Relaxed crystal structures

RbTlTiO3 (Cmcm), relaxed in r2SCAN:
{"group": "Cmcm", "cell": {"a": 5.664, "b": 15.042, "c": 5.399}, "sites": [["Rb", "4c", 0, 0.2455, 0.25], ["Tl", "4c", 0, 0.5901, 0.25], ["Ti", "4c", 0, 0.9557, 0.25], ["O", "4c", 0, 0.8398, 0.25], ["O", "8e", 0.2214, 0, 0]]}

RbTlTi2O5 (Cm), relaxed in r2SCAN:
{"group": "Cm", "cell": {"a": 11.301, "b": 3.809, "c": 6.933, "beta": 98.91}, "sites": [["Rb", "2a", 0.4015, 0, 0.648], ["Tl", "2a", 0.6192, 0, 0.3668], ["Ti", "2a", 0.1455, 0, 0.9094], ["Ti", "2a", 0.8494, 0, 0.0904], ["O", "2a", -0.0043, 0, -0.0078], ["O", "2a", 0.1275, 0, 0.6566], ["O", "2a", 0.8607, 0, 0.3411], ["O", "2a", 0.3182, 0, 0.0209], ["O", "2a", 0.6764, 0, 0.9755]]}

RbBiHf2O6 (R3), relaxed in r2SCAN:
{"group": "R3", "cell": {"a": 5.853, "c": 14.687}, "sites": [["Rb", "3a", 0, 0, 0.005], ["Bi", "3a", 0, 0, 0.5475], ["Hf", "3a", 0, 0, 0.2463], ["Hf", "3a", 0, 0, 0.7612], ["O", "9b", 0.8635, 0.6901, 0.6525], ["O", "9b", 0.452, 0.0008, 0.4975]]}

RbBiTi2O6 (R3m), relaxed in r2SCAN:
{"group": "R3m", "cell": {"a": 5.61, "c": 14.165}, "sites": [["Rb", "3a", 0, 0, 0], ["Bi", "3a", 0, 0, 0.4636], ["Ti", "3a", 0, 0, 0.2386], ["Ti", "3a", 0, 0, 0.7537], ["O", "9b", 0.1615, 0.8385, 0.3553], ["O", "9b", 0.1685, 0.8315, 0.8435]]}

RbBiTi2O6 (Amm2), relaxed in LDA:
{"group": "Amm2", "cell": {"a": 7.698, "b": 5.52, "c": 5.648}, "sites": [["Rb", "2a", 0, 0, 0], ["Bi", "2b", 0.5, 0, 0.0748], ["Ti", "4c", 0.2448, 0, 0.5189], ["O", "2a", 0, 0, 0.4932], ["O", "2b", 0.5, 0, 0.4607], ["O", "8f", 0.2707, 0.2457, 0.2264]]}

RbBiTi2O6 (Pm), relaxed in LDA:
{"group": "Pm", "cell": {"a": 5.669, "b": 5.556, "c": 3.838, "beta": 89.24}, "sites": [["Rb", "1a", 0, 0, 0], ["Bi", "1b", 0.5755, 0.5, 0.0693], ["Ti", "1a", 0.4996, 0, 0.5275], ["Ti", "1b", 0.04, 0.5, 0.5066], ["O", "1a", 0.4968, 0, 0.9967], ["O", "1b", 0.9634, 0.5, 0.9987], ["O", "2c", 0.2475, 0.2569, 0.4902], ["O", "2c", 0.72, 0.2644, 0.4891]]}

RbTi2SbO6 (Amm2), relaxed in LDA:
{"group": "Amm2", "cell": {"a": 7.635, "b": 5.513, "c": 5.724}, "sites": [["Rb", "2a", 0, 0, 0], ["Ti", "4c", 0.2459, 0, 0.477], ["Sb", "2b", 0.5, 0, 0.8955], ["O", "2a", 0, 0, 0.5058], ["O", "2b", 0.5, 0, 0.5448], ["O", "8f", 0.2741, 0.2419, 0.7792]]}

RbBiTi2O6 (Imm2), relaxed in LDA:
{"group": "Imm2", "cell": {"a": 5.559, "b": 7.682, "c": 5.738}, "sites": [["Rb", "2a", 0, 0, 0], ["Bi", "2b", 0, 0.5, 0.0852], ["Ti", "4d", 0, 0.2412, 0.5119], ["O", "2a", 0, 0, 0.4567], ["O", "2b", 0, 0.5, 0.4649], ["O", "8e", 0.2449, 0.2698, 0.2124]]}

RbBiTi2O6 (Amm2), relaxed in LDA:
{"group": "Amm2", "cell": {"a": 3.753, "b": 7.74, "c": 8.675}, "sites": [["Rb", "2a", 0, 0, 0], ["Bi", "2a", 0, 0, 0.4296], ["Ti", "4e", 0.5, 0.2325, 0.7272], ["O", "2b", 0.5, 0, 0.2757], ["O", "2b", 0.5, 0, 0.7727], ["O", "4d", 0, 0.2327, 0.2726], ["O", "4e", 0.5, 0.2226, 0.5262]]}

RbBiTi2O6 (Amm2), relaxed in r2SCAN:
{"group": "Amm2", "cell": {"a": 3.776, "b": 7.819, "c": 9.265}, "sites": [["Rb", "2a", 0, 0, 0], ["Bi", "2a", 0, 0, 0.4202], ["Ti", "4e", 0.5, 0.2292, 0.7254], ["O", "2b", 0.5, 0, 0.2807], ["O", "2b", 0.5, 0, 0.7761], ["O", "4d", 0, 0.2323, 0.2757], ["O", "4e", 0.5, 0.2208, 0.5386]]}
